Relaxed structures from a DFT study of SiCl2N(CH3)2 adsorbed on Co/Si-terminated CoSi2(110)

They can include metastable forms and reference structures, such as a clean host or a free molecule. Learned potentials proposed many of the starting structures, and made any amorphous part.

A slab (C2Cl2Co30H6NSi61), relaxed in rev-vdW-DF2 with the first 54 atoms held:
102
Lattice="11.3475 0 0 -3.7825 10.6985 0 0 0 25" pbc="T T F"
Co 0 0 6
Si 6.935 0.446 6
Si 9.456 1.337 6
Co 5.043 1.783 6
Si 0.63 2.229 6
Si 3.152 3.12 6
Co -1.261 3.566 6
Si 5.674 4.012 6
Si 8.195 4.904 6
Co 3.783 5.349 6
Si -0.63 5.795 6
Si 1.891 6.687 6
Co -2.522 7.132 6
Si 4.413 7.578 6
Si 6.935 8.47 6
Co 2.522 8.915 6
Si -1.891 9.361 6
Si 0.63 10.253 6
Si 1.261 0.446 7.891
Co 8.195 0.892 7.891
Si 3.783 1.337 7.891
Si 6.304 2.229 7.891
Co 1.891 2.675 7.891
Si 8.826 3.12 7.891
Si 0 4.012 7.891
Co 6.935 4.458 7.891
Si 2.522 4.904 7.891
Si 5.043 5.795 7.891
Co 0.63 6.241 7.891
Si 7.565 6.687 7.891
Si -1.261 7.578 7.891
Co 5.674 8.024 7.891
Si 1.261 8.47 7.891
Si 3.782 9.361 7.891
Co -0.63 9.807 7.891
Si 6.304 10.253 7.891
Co 0 0 9.783
Si 6.935 0.446 9.783
Si 9.456 1.337 9.783
Co 5.043 1.783 9.783
Si 0.63 2.229 9.783
Si 3.152 3.12 9.783
Co -1.261 3.566 9.783
Si 5.674 4.012 9.783
Si 8.195 4.904 9.783
Co 3.783 5.349 9.783
Si -0.63 5.795 9.783
Si 1.891 6.687 9.783
Co -2.522 7.132 9.783
Si 4.413 7.578 9.783
Si 6.935 8.47 9.783
Co 2.522 8.915 9.783
Si -1.891 9.361 9.783
Si 0.63 10.253 9.783
Co 8.182 0.9 11.611
Co 1.899 2.686 11.643
Co 6.932 4.456 11.606
Co 5.683 8.011 11.611
Si 1.251 0.461 11.685
Si 3.787 1.361 11.69
Si 6.303 2.24 11.691
Si 8.829 3.128 11.691
Si -0.007 3.996 11.683
Si 2.547 4.906 11.711
Si 5.043 5.787 11.71
Co 0.638 6.24 11.685
Si 7.568 6.673 11.681
Si -1.267 7.575 11.687
Si 1.283 8.462 11.696
Si 3.804 9.364 11.676
Si 6.289 10.251 11.66
Co -0.646 9.801 11.799
Si 0.821 10.331 13.403
Co 11.299 0.006 13.504
Si 9.406 1.333 13.536
Si 0.612 2.223 13.518
Si 3.158 3.12 13.528
Si -0.699 5.764 13.477
Si 1.982 6.71 13.498
Si 6.916 8.464 13.525
Co 2.601 8.926 13.542
Si 7.012 0.492 13.593
Co 5.072 1.835 13.56
Co 10.078 3.556 13.559
Si 5.772 4.058 13.584
Si 8.138 4.856 13.577
Co 3.821 5.343 13.587
Co 8.81 7.08 13.573
Si 4.506 7.588 13.578
Si -1.979 9.327 13.691
Si -2.384 7.474 15.721
H 0.339 8.607 15.727
N -1.694 9.267 15.722
H 0.097 10.353 16.049
H -3.532 10.299 16.062
H 1.731 0.596 16.217
C -0.301 9.342 16.231
C -2.493 10.308 16.422
Cl -1.076 6.393 16.965
Cl 7.269 7.605 16.951
H -0.29 9.14 17.313
H -2.491 10.113 17.505

A slab (C2Cl2Co30H6NSi61), relaxed in rev-vdW-DF2 with the first 54 atoms held:
102
Lattice="11.3475 0 0 -3.7825 10.6985 0 0 0 25" pbc="T T F"
Co 0 0 6
Si 6.935 0.446 6
Si 9.456 1.337 6
Co 5.043 1.783 6
Si 0.63 2.229 6
Si 3.152 3.12 6
Co -1.261 3.566 6
Si 5.674 4.012 6
Si 8.195 4.904 6
Co 3.783 5.349 6
Si -0.63 5.795 6
Si 1.891 6.687 6
Co -2.522 7.132 6
Si 4.413 7.578 6
Si 6.935 8.47 6
Co 2.522 8.915 6
Si -1.891 9.361 6
Si 0.63 10.253 6
Si 1.261 0.446 7.891
Co 8.195 0.892 7.891
Si 3.783 1.337 7.891
Si 6.304 2.229 7.891
Co 1.891 2.675 7.891
Si 8.826 3.12 7.891
Si 0 4.012 7.891
Co 6.935 4.458 7.891
Si 2.522 4.904 7.891
Si 5.043 5.795 7.891
Co 0.63 6.241 7.891
Si 7.565 6.687 7.891
Si -1.261 7.578 7.891
Co 5.674 8.024 7.891
Si 1.261 8.47 7.891
Si 3.782 9.361 7.891
Co -0.63 9.807 7.891
Si 6.304 10.253 7.891
Co 0 0 9.783
Si 6.935 0.446 9.783
Si 9.456 1.337 9.783
Co 5.043 1.783 9.783
Si 0.63 2.229 9.783
Si 3.152 3.12 9.783
Co -1.261 3.566 9.783
Si 5.674 4.012 9.783
Si 8.195 4.904 9.783
Co 3.783 5.349 9.783
Si -0.63 5.795 9.783
Si 1.891 6.687 9.783
Co -2.522 7.132 9.783
Si 4.413 7.578 9.783
Si 6.935 8.47 9.783
Co 2.522 8.915 9.783
Si -1.891 9.361 9.783
Si 0.63 10.253 9.783
Co 1.876 2.679 11.615
Co 6.936 4.459 11.613
Co 0.633 6.244 11.595
Co -0.641 9.783 11.62
Si 1.259 0.447 11.686
Co 8.2 0.906 11.706
Si 3.765 1.327 11.691
Si 6.274 2.24 11.699
Si 8.844 3.136 11.698
Si -0.014 4.01 11.704
Si 2.528 4.904 11.699
Si 5.034 5.778 11.694
Si 7.619 6.694 11.741
Co 5.699 8.015 11.69
Si 1.267 8.468 11.696
Si 3.787 9.359 11.687
Si 6.317 10.257 11.688
Si -1.301 7.56 11.753
Co 0.022 0.012 13.542
Si 6.84 0.427 13.486
Si 9.555 1.425 13.509
Si 8.09 4.849 13.488
Si -0.474 5.832 13.505
Si 4.352 7.555 13.502
Si 7.027 8.477 13.515
Co 4.997 1.796 13.559
Si 0.65 2.292 13.582
Si 3.057 3.095 13.571
Si 5.683 4.017 13.56
Co 3.779 5.325 13.562
Si 1.857 6.66 13.581
Co 2.507 8.91 13.556
Si -1.839 9.36 13.565
Si 0.565 10.24 13.572
Co -1.29 3.691 13.666
Co -2.476 7.024 13.769
Si -1.615 4.609 15.734
N -2.246 6.415 15.813
H 7.03 5.919 16.049
H -0.308 7.303 16.04
H 7.468 7.605 16.437
H -1.69 8.363 16.425
C 7.791 6.556 16.514
C -1.299 7.338 16.506
Cl 8.373 3.513 16.917
Cl 0.093 4.574 16.965
H 7.888 6.286 17.578
H -1.208 7.071 17.572

A slab (C2Cl2Co30H6NSi61), relaxed in rev-vdW-DF2 with the first 54 atoms held:
102
Lattice="11.3475 0 0 -3.7825 10.6985 0 0 0 25" pbc="T T F"
Co 0 0 6
Si 6.935 0.446 6
Si 9.456 1.337 6
Co 5.043 1.783 6
Si 0.63 2.229 6
Si 3.152 3.12 6
Co -1.261 3.566 6
Si 5.674 4.012 6
Si 8.195 4.904 6
Co 3.783 5.349 6
Si -0.63 5.795 6
Si 1.891 6.687 6
Co -2.522 7.132 6
Si 4.413 7.578 6
Si 6.935 8.47 6
Co 2.522 8.915 6
Si -1.891 9.361 6
Si 0.63 10.253 6
Si 1.261 0.446 7.891
Co 8.195 0.892 7.891
Si 3.783 1.337 7.891
Si 6.304 2.229 7.891
Co 1.891 2.675 7.891
Si 8.826 3.12 7.891
Si 0 4.012 7.891
Co 6.935 4.458 7.891
Si 2.522 4.904 7.891
Si 5.043 5.795 7.891
Co 0.63 6.241 7.891
Si 7.565 6.687 7.891
Si -1.261 7.578 7.891
Co 5.674 8.024 7.891
Si 1.261 8.47 7.891
Si 3.782 9.361 7.891
Co -0.63 9.807 7.891
Si 6.304 10.253 7.891
Co 0 0 9.783
Si 6.935 0.446 9.783
Si 9.456 1.337 9.783
Co 5.043 1.783 9.783
Si 0.63 2.229 9.783
Si 3.152 3.12 9.783
Co -1.261 3.566 9.783
Si 5.674 4.012 9.783
Si 8.195 4.904 9.783
Co 3.783 5.349 9.783
Si -0.63 5.795 9.783
Si 1.891 6.687 9.783
Co -2.522 7.132 9.783
Si 4.413 7.578 9.783
Si 6.935 8.47 9.783
Co 2.522 8.915 9.783
Si -1.891 9.361 9.783
Si 0.63 10.253 9.783
Co 8.207 0.879 11.605
Co 1.893 2.666 11.617
Co 6.937 4.444 11.634
Co 0.639 6.23 11.645
Si 3.793 1.351 11.698
Si 6.301 2.209 11.698
Si 8.839 3.114 11.689
Si -0.004 3.993 11.691
Si 2.54 4.889 11.693
Si 5.048 5.791 11.68
Si 7.574 6.659 11.671
Si -1.251 7.573 11.666
Co 5.695 8.054 11.705
Si 1.244 8.476 11.678
Si 3.758 9.37 11.693
Co -0.667 9.826 11.651
Si 1.2 0.462 11.763
Si 6.35 10.289 11.782
Si 9.318 1.334 13.545
Si 5.704 4.019 13.53
Si 8.213 4.877 13.543
Si -0.645 5.75 13.517
Si 1.887 6.675 13.539
Co -2.497 7.122 13.512
Si 4.343 7.542 13.459
Si -1.929 9.358 13.497
Si 0.614 10.26 13.53
Si 6.964 0.466 13.554
Co 5.043 1.781 13.57
Si 0.743 2.314 13.573
Si 3.125 3.094 13.571
Co -1.241 3.509 13.567
Co 3.792 5.328 13.558
Si 6.957 8.456 13.561
Co 2.482 8.917 13.551
Co -0.018 0.135 13.796
Si 6.666 9.151 15.772
N 11.31 0.029 15.955
H -1.881 9.834 16.146
H 1.857 0.914 16.278
H 9.555 1.213 16.27
H -0.242 2.074 16.442
C -2.452 10.682 16.541
C 10.581 1.126 16.641
Cl 4.768 9.377 16.587
Cl 7.632 7.776 17.017
H -2.513 10.588 17.638
H 10.558 0.945 17.729

A slab (C2Cl2Co30H6NSi61), relaxed in rev-vdW-DF2 with the first 54 atoms held:
102
Lattice="11.3475 0 0 -3.7825 10.6985 0 0 0 25" pbc="T T F"
Co 0 0 6
Si 6.935 0.446 6
Si 9.456 1.337 6
Co 5.043 1.783 6
Si 0.63 2.229 6
Si 3.152 3.12 6
Co -1.261 3.566 6
Si 5.674 4.012 6
Si 8.195 4.904 6
Co 3.783 5.349 6
Si -0.63 5.795 6
Si 1.891 6.687 6
Co -2.522 7.132 6
Si 4.413 7.578 6
Si 6.935 8.47 6
Co 2.522 8.915 6
Si -1.891 9.361 6
Si 0.63 10.253 6
Si 1.261 0.446 7.891
Co 8.195 0.892 7.891
Si 3.783 1.337 7.891
Si 6.304 2.229 7.891
Co 1.891 2.675 7.891
Si 8.826 3.12 7.891
Si 0 4.012 7.891
Co 6.935 4.458 7.891
Si 2.522 4.904 7.891
Si 5.043 5.795 7.891
Co 0.63 6.241 7.891
Si 7.565 6.687 7.891
Si -1.261 7.578 7.891
Co 5.674 8.024 7.891
Si 1.261 8.47 7.891
Si 3.782 9.361 7.891
Co -0.63 9.807 7.891
Si 6.304 10.253 7.891
Co 0 0 9.783
Si 6.935 0.446 9.783
Si 9.456 1.337 9.783
Co 5.043 1.783 9.783
Si 0.63 2.229 9.783
Si 3.152 3.12 9.783
Co -1.261 3.566 9.783
Si 5.674 4.012 9.783
Si 8.195 4.904 9.783
Co 3.783 5.349 9.783
Si -0.63 5.795 9.783
Si 1.891 6.687 9.783
Co -2.522 7.132 9.783
Si 4.413 7.578 9.783
Si 6.935 8.47 9.783
Co 2.522 8.915 9.783
Si -1.891 9.361 9.783
Si 0.63 10.253 9.783
Co 1.887 2.658 11.611
Co 0.623 6.241 11.607
Co -0.633 9.81 11.592
Si 1.231 0.436 11.737
Co 8.204 0.891 11.682
Si 3.783 1.331 11.7
Si 6.295 2.224 11.695
Si 8.841 3.123 11.686
Si 0 4.01 11.686
Co 6.938 4.464 11.703
Si 2.505 4.891 11.686
Si 5.02 5.784 11.698
Si 7.59 6.675 11.682
Si -1.266 7.572 11.699
Co 5.668 8.023 11.701
Si 1.253 8.47 11.698
Si 3.76 9.365 11.694
Si 6.33 10.284 11.709
Si 7.023 8.48 13.382
Si 6.877 0.427 13.51
Si 9.515 1.362 13.521
Co -1.241 3.577 13.546
Si 5.59 3.983 13.496
Si 8.289 4.959 13.513
Si 4.288 7.536 13.48
Si -1.759 9.374 13.529
Co 5.019 1.771 13.567
Si 0.687 2.258 13.567
Si 3.069 3.08 13.579
Co 3.736 5.325 13.557
Si -0.584 5.827 13.567
Si 1.805 6.655 13.575
Co 2.483 8.913 13.563
Si 0.549 10.234 13.59
Co -2.519 7.196 13.668
Co -3.757 10.652 13.686
Si 8.409 7.671 15.82
H -0.174 7.893 15.79
Cl 7.78 10.038 15.951
Cl 6.599 6.952 16.621
C -0.397 7.862 16.865
N -1.804 7.553 17.095
H 0.242 7.087 17.325
H -0.127 8.841 17.302
C -2.13 7.499 18.516
H 8.166 7.236 18.669
H -1.502 6.741 19.013
H -1.936 8.475 18.999

A slab (C2Cl2Co30H6NSi61), relaxed in rev-vdW-DF2 with the first 54 atoms held:
102
Lattice="11.3475 0 0 -3.7825 10.6985 0 0 0 25" pbc="T T F"
Co 0 0 6
Si 6.935 0.446 6
Si 9.456 1.337 6
Co 5.043 1.783 6
Si 0.63 2.229 6
Si 3.152 3.12 6
Co -1.261 3.566 6
Si 5.674 4.012 6
Si 8.195 4.904 6
Co 3.783 5.349 6
Si -0.63 5.795 6
Si 1.891 6.687 6
Co -2.522 7.132 6
Si 4.413 7.578 6
Si 6.935 8.47 6
Co 2.522 8.915 6
Si -1.891 9.361 6
Si 0.63 10.253 6
Si 1.261 0.446 7.891
Co 8.195 0.892 7.891
Si 3.783 1.337 7.891
Si 6.304 2.229 7.891
Co 1.891 2.675 7.891
Si 8.826 3.12 7.891
Si 0 4.012 7.891
Co 6.935 4.458 7.891
Si 2.522 4.904 7.891
Si 5.043 5.795 7.891
Co 0.63 6.241 7.891
Si 7.565 6.687 7.891
Si -1.261 7.578 7.891
Co 5.674 8.024 7.891
Si 1.261 8.47 7.891
Si 3.782 9.361 7.891
Co -0.63 9.807 7.891
Si 6.304 10.253 7.891
Co 0 0 9.783
Si 6.935 0.446 9.783
Si 9.456 1.337 9.783
Co 5.043 1.783 9.783
Si 0.63 2.229 9.783
Si 3.152 3.12 9.783
Co -1.261 3.566 9.783
Si 5.674 4.012 9.783
Si 8.195 4.904 9.783
Co 3.783 5.349 9.783
Si -0.63 5.795 9.783
Si 1.891 6.687 9.783
Co -2.522 7.132 9.783
Si 4.413 7.578 9.783
Si 6.935 8.47 9.783
Co 2.522 8.915 9.783
Si -1.891 9.361 9.783
Si 0.63 10.253 9.783
Co 1.893 2.679 11.61
Co 0.638 6.255 11.608
Co -0.629 9.798 11.606
Si 1.274 0.452 11.681
Co 8.206 0.899 11.706
Si 3.788 1.342 11.705
Si 6.274 2.237 11.697
Si 8.844 3.143 11.695
Si 0.005 4.027 11.693
Co 6.93 4.45 11.664
Si 2.52 4.907 11.689
Si 5.032 5.775 11.685
Si 7.578 6.678 11.694
Si -1.263 7.569 11.698
Co 5.661 8.023 11.722
Si 1.276 8.471 11.707
Si 3.772 9.361 11.684
Si 6.327 10.255 11.695
Si 6.855 0.426 13.424
Co 0.056 0.02 13.55
Si 9.578 1.393 13.474
Si 5.63 3.997 13.531
Si 8.21 4.907 13.523
Co 3.759 5.339 13.549
Si 4.291 7.547 13.488
Si 7.047 8.499 13.485
Si 0.557 10.207 13.515
Co 5.027 1.748 13.614
Si 0.703 2.275 13.579
Si 3.095 3.098 13.559
Co -1.236 3.607 13.568
Si -0.525 5.838 13.583
Si 1.822 6.679 13.592
Co -2.489 7.116 13.57
Si -1.829 9.366 13.561
Co 2.52 8.96 13.666
H 5.202 1.26 15.614
Si 2.953 9.136 15.875
H -0.248 10.046 16.268
Cl 4.829 9.962 16.395
C 5.678 0.901 16.608
H 6.711 1.268 16.616
N 1.824 10.181 16.747
Cl 2.891 7.346 16.968
C 0.476 9.702 17.035
H 0.451 8.606 17.07
H 5.089 1.406 17.391
H 0.147 10.097 18.011
